Relaxed point defects in SrCN2 (Pa-3)

Each is one defect in a periodic cell, named by the atoms that it adds and removes. Nearby atoms may have rearranged, and its site needn't be the most stable one. Unless it was free, the lattice is the bulk crystal's, which may come from another functional.

One N vacancy (C16N31Sr16, charge +1), relaxed in r2SCAN+rVV10:
63
Lattice="6.3026 -6.3026 -6.3026 6.3026 6.3026 -6.3026 6.3026 -6.3026 6.3026" pbc="T T T"
C 9.461 -3.146 -9.456
Sr 12.614 -3.114 -9.46
Sr 9.474 0.01 -9.471
N 10.177 -2.418 -8.758
N 8.753 -5.523 -6.951
N 7.048 -2.428 -6.995
N 13.339 -2.435 -7.017
N 8.75 0.741 -7.024
Sr 9.511 -3.08 -6.372
Sr 6.311 -6.291 -6.295
C 9.462 -6.262 -6.256
Sr 12.614 -6.296 -6.297
C 6.354 -3.14 -6.261
C 12.619 -3.146 -6.309
Sr 6.309 0.006 -6.295
C 9.459 0.029 -6.306
N 10.17 -7.001 -5.562
N 11.895 -3.856 -5.598
N 10.166 -0.688 -5.585
N 5.658 -3.854 -5.527
N 13.341 -7.032 -3.854
N 7.075 -6.947 -3.85
N 15.055 -3.866 -3.865
N 7.01 -0.713 -3.851
N 13.313 -0.736 -3.85
N 8.734 2.459 -3.865
C 9.252 -3.355 -3.356
Sr 12.664 -3.187 -3.184
Sr 9.418 0.064 -3.187
C 9.461 -9.456 -3.144
Sr 12.617 -9.474 -3.122
Sr 9.52 -6.381 -3.101
C 12.632 -6.31 -3.145
C 6.34 -6.249 -3.14
C 3.148 -3.144 -3.145
Sr 6.235 -3.094 -3.081
Sr 3.145 0.01 -3.117
C 6.299 0.016 -3.146
C 12.584 -0.034 -3.14
N 9.929 -2.676 -2.675
N 10.189 -8.764 -2.422
N 5.604 -5.553 -2.431
N 11.918 -5.585 -2.439
N 3.847 -2.422 -2.425
N 5.591 0.741 -2.441
N 11.856 0.669 -2.429
N 8.754 -5.591 -0.715
N 7.015 -2.432 -0.686
N 13.276 -2.423 -0.748
N 8.758 0.71 -0.73
Sr 9.485 -9.463 0.008
Sr 6.312 -6.298 0.009
C 9.459 -6.306 0.011
Sr 3.136 -3.126 0.009
C 6.296 -3.144 0.027
C 12.576 -3.139 -0.022
C 9.467 -0.022 -0.029
Sr 9.417 -3.188 0.053
N 10.164 -7.018 0.733
N 5.58 -3.858 0.736
N 11.875 -3.854 0.704
N 10.177 -0.753 0.672
N 8.747 -3.874 2.453

One N vacancy (C16N31Sr16, charge -1, atomic moments summing to 0.8 μB), loosely relaxed in r2SCAN+rVV10:
63
Lattice="6.3026 -6.3026 -6.3026 6.3026 6.3026 -6.3026 6.3026 -6.3026 6.3026" pbc="T T T"
Sr 12.602 -3.128 -9.459
Sr 9.491 -0.014 -9.481
N 10.142 -2.445 -8.706
N 8.724 0.785 -7.074
N 8.738 -5.533 -7.01
N 7.048 -2.415 -6.994
N 13.335 -2.438 -7.018
N 7.018 3.88 -6.965
Sr 15.783 -3.195 -6.359
C 9.44 0.072 -6.365
Sr 6.319 -6.301 -6.294
Sr 12.6 -6.281 -6.281
C 9.444 -6.243 -6.284
C 12.632 -3.152 -6.294
C 6.336 -3.146 -6.295
Sr 6.308 0.01 -6.297
Sr 9.485 -3.098 -6.123
N 10.156 -0.643 -5.656
N 10.151 -6.954 -5.56
N 5.621 -3.878 -5.602
N 11.93 -3.863 -5.568
N 13.363 -7.043 -3.871
N 15.134 -3.871 -3.896
N 6.905 -0.593 -3.867
N 7.053 -6.987 -3.848
N 8.742 2.388 -3.835
C 3.205 -3.144 -3.156
Sr 6.444 -3.096 -3.151
C 9.04 -3.122 -3.16
Sr 9.416 -0.25 -3.186
Sr 3.156 0.027 -3.155
C 9.454 3.145 -3.162
C 6.336 -6.273 -3.133
C 12.653 -6.339 -3.146
Sr 9.475 -6.087 -3.112
Sr 12.651 -3.169 -3.118
C 12.583 -0.012 -3.131
C 6.223 0.103 -3.114
N 10.216 -2.789 -2.775
N 10.163 -8.697 -2.49
N 5.615 -5.567 -2.421
N 11.945 -5.631 -2.424
N 3.87 -2.415 -2.412
N 11.851 0.685 -2.42
N 5.535 0.801 -2.358
N 8.739 0.652 -0.736
N 8.745 -5.678 -0.649
N 6.941 -2.388 -0.642
Sr 9.415 -3.202 -0.243
C 9.476 -6.388 0.049
Sr 6.309 -6.302 0.024
Sr 3.159 -3.117 0.043
C 12.583 -3.149 0.016
C 9.465 -0.06 -0.031
C 6.257 -3.138 0.057
N 10.205 -7.097 0.748
N 11.852 -3.873 0.7
N 10.191 -0.777 0.668
N 5.569 -3.89 0.759
N 8.771 -3.84 2.382
N 7.022 -7.006 2.46
C 9.457 -3.143 3.139
Sr 6.322 -3.173 3.171

One N vacancy (C16N31Sr16, charge -3), loosely relaxed in r2SCAN+rVV10:
63
Lattice="6.3026 -6.3026 -6.3026 6.3026 6.3026 -6.3026 6.3026 -6.3026 6.3026" pbc="T T T"
Sr 12.658 -3.144 -9.458
Sr 9.544 0.089 -9.457
N 10.216 -2.376 -8.857
N 13.459 -2.309 -7.102
N 8.676 0.836 -7.072
N 7.034 -2.412 -7.032
C 12.786 -3.084 -6.406
C 9.446 0.112 -6.424
Sr 6.329 -6.251 -6.262
Sr 12.612 -6.286 -6.268
C 6.368 -3.118 -6.263
Sr 6.315 0 -6.269
C 9.474 -6.302 -6.246
Sr 9.558 -3.17 -6.172
N 10.213 -0.618 -5.803
N 12.125 -3.858 -5.721
N 16.503 -6.911 -5.578
N 5.594 2.422 -5.556
N 10.194 -6.966 -5.491
N 5.663 -3.822 -5.528
N 13.432 -7.064 -3.866
N 7.087 -7.017 -3.876
N 15.06 -3.84 -3.892
N 13.212 -0.77 -3.865
N 8.746 2.402 -3.861
C 9.473 -3.19 -3.789
N 6.922 -0.595 -3.81
Sr 9.452 -0.526 -3.254
C 6.407 -6.278 -3.156
Sr 12.066 -3.186 -3.183
C 9.464 3.122 -3.154
C 3.16 3.153 -3.153
Sr 12.578 -9.473 -3.117
C 12.707 -6.369 -3.147
Sr 9.478 -5.806 -3.063
C 3.156 -3.147 -3.144
Sr 6.857 -3.105 -3.094
C 12.533 -0.044 -3.129
C 6.199 0.089 -3.084
N 10.177 -8.758 -2.45
N 11.982 -5.684 -2.425
N 5.737 -5.527 -2.436
N 9.502 -3.05 -2.4
N 3.857 -2.454 -2.395
N 11.84 0.667 -2.392
N 5.474 0.782 -2.365
N 8.726 0.67 -0.797
N 13.218 -2.402 -0.735
N 2.45 0.634 -0.725
N 6.883 -2.402 -0.556
N 8.718 -5.594 -0.531
Sr 9.408 -3.092 -0.054
Sr 9.522 -9.495 -0.017
Sr 6.316 -6.274 0.011
Sr 3.088 -3.076 0.036
C 12.544 -3.141 -0.008
C 9.463 0.021 -0.048
C 9.466 -6.339 0.1
C 6.185 -3.161 0.114
N 10.213 -7.08 0.754
N 5.482 -3.919 0.794
N 8.71 -3.924 2.546
Sr 9.396 -6.379 3.166

One N vacancy (C16N31Sr16, charge -2, atomic moments summing to 0.5 μB), loosely relaxed in r2SCAN+rVV10:
63
Lattice="6.3026 -6.3026 -6.3026 6.3026 6.3026 -6.3026 6.3026 -6.3026 6.3026" pbc="T T T"
C 9.459 -3.153 -9.445
Sr 9.515 0.082 -9.449
C 9.45 3.153 -9.448
N 10.19 -2.391 -8.803
N 13.427 -2.332 -7.089
N 7.029 -2.424 -6.985
N 8.701 0.785 -7.048
C 12.745 -3.103 -6.399
C 9.457 0.07 -6.377
Sr 6.336 -6.251 -6.256
C 9.478 -6.301 -6.291
Sr 12.632 -6.296 -6.284
Sr 6.313 0.012 -6.285
Sr 9.536 -3.181 -6.173
C 6.336 -3.125 -6.236
N 12.073 -3.873 -5.717
N 10.212 -0.648 -5.722
N 16.489 -6.926 -5.572
N 5.599 2.447 -5.587
N 10.194 -6.979 -5.543
N 5.612 -3.821 -5.514
N 7.067 -7.048 -3.862
N 13.397 -7.048 -3.856
N 14.996 -3.815 -3.866
N 13.224 -0.738 -3.862
N 6.969 -0.647 -3.83
N 8.765 2.371 -3.838
C 9.513 -3.243 -3.697
Sr 12.178 -3.156 -3.19
Sr 9.463 -0.326 -3.202
Sr 6.33 3.14 -3.158
C 9.462 3.131 -3.154
Sr 12.599 -9.459 -3.094
C 6.383 -6.304 -3.149
C 12.674 -6.343 -3.143
Sr 9.478 -6.031 -3.135
Sr 6.783 -3.14 -3.062
C 6.241 0.042 -3.111
C 12.548 -0.014 -3.123
N 10.157 -8.708 -2.472
N 5.704 -5.554 -2.438
N 11.946 -5.647 -2.43
N 9.503 -2.898 -2.414
N 3.904 -2.483 -2.426
N 5.515 0.74 -2.397
N 11.857 0.697 -2.384
N 8.741 0.694 -0.783
N 8.722 -5.567 -0.657
N 13.271 -2.395 -0.739
N 2.459 0.668 -0.743
N 6.911 -2.416 -0.551
Sr 9.495 -9.46 -0.004
Sr 6.322 -6.281 0.003
C 9.448 -6.295 0.021
Sr 3.114 -3.115 0.013
Sr 9.413 -3.084 -0.023
C 12.577 -3.123 -0.021
C 9.464 0.032 -0.031
C 6.212 -3.168 0.127
N 10.174 -7.023 0.71
N 5.508 -3.922 0.81
N 8.729 -3.914 2.512
Sr 9.415 -6.383 3.155

One N vacancy (C16N31Sr16, atomic moments summing to 0.4 μB), relaxed in r2SCAN+rVV10:
63
Lattice="6.3026 -6.3026 -6.3026 6.3026 6.3026 -6.3026 6.3026 -6.3026 6.3026" pbc="T T T"
Sr 9.494 0.011 -9.47
C 9.46 -3.15 -9.433
Sr 12.629 -3.125 -9.439
N 10.162 -2.425 -8.718
N 8.739 0.768 -7.051
N 8.733 -5.536 -6.972
N 7.028 -2.413 -7.004
N 13.325 -2.435 -6.996
Sr 6.312 -6.298 -6.285
C 9.451 -6.257 -6.268
Sr 12.609 -6.29 -6.289
Sr 15.77 -3.172 -6.327
C 6.328 -3.137 -6.287
Sr 9.472 -3.09 -6.26
C 12.61 -3.145 -6.281
Sr 6.312 0.021 -6.297
C 9.464 0.062 -6.342
C 6.302 3.166 -6.298
N 10.168 -6.979 -5.566
N 5.63 -3.862 -5.568
N 11.895 -3.857 -5.566
N 10.187 -0.647 -5.633
N 5.595 2.449 -5.58
N 13.377 -7.071 -3.885
N 15.053 -3.851 -3.866
N 6.905 -0.624 -3.855
N 7.08 -6.987 -3.849
N 13.289 -0.736 -3.845
N 8.761 2.373 -3.84
C 9.171 -3.106 -3.466
C 12.674 -6.358 -3.162
Sr 9.387 -0.178 -3.182
C 9.457 3.129 -3.153
C 6.358 -6.266 -3.147
Sr 9.521 -6.192 -3.113
Sr 12.603 -3.198 -3.133
C 3.172 -3.15 -3.149
Sr 6.357 -3.087 -3.149
Sr 3.13 -0.008 -3.118
C 12.56 -0.031 -3.136
C 6.214 0.084 -3.116
N 10.003 -2.89 -2.586
N 10.151 -8.712 -2.467
N 11.97 -5.641 -2.442
N 5.634 -5.549 -2.447
N 3.894 -2.447 -2.432
N 11.832 0.672 -2.426
N 5.523 0.79 -2.374
N 8.754 -5.608 -0.684
N 7.036 -2.409 -0.72
N 13.31 -2.419 -0.714
N 8.744 0.687 -0.731
Sr 6.317 -6.287 0.003
C 9.463 -6.329 0.029
Sr 9.451 -3.182 0.005
Sr 3.166 -3.128 0.034
C 6.325 -3.124 -0.004
C 9.465 -0.026 -0.025
N 10.173 -7.047 0.742
N 5.617 -3.84 0.712
N 10.188 -0.741 0.681
N 8.758 -3.873 2.455
Sr 6.295 -3.178 3.165
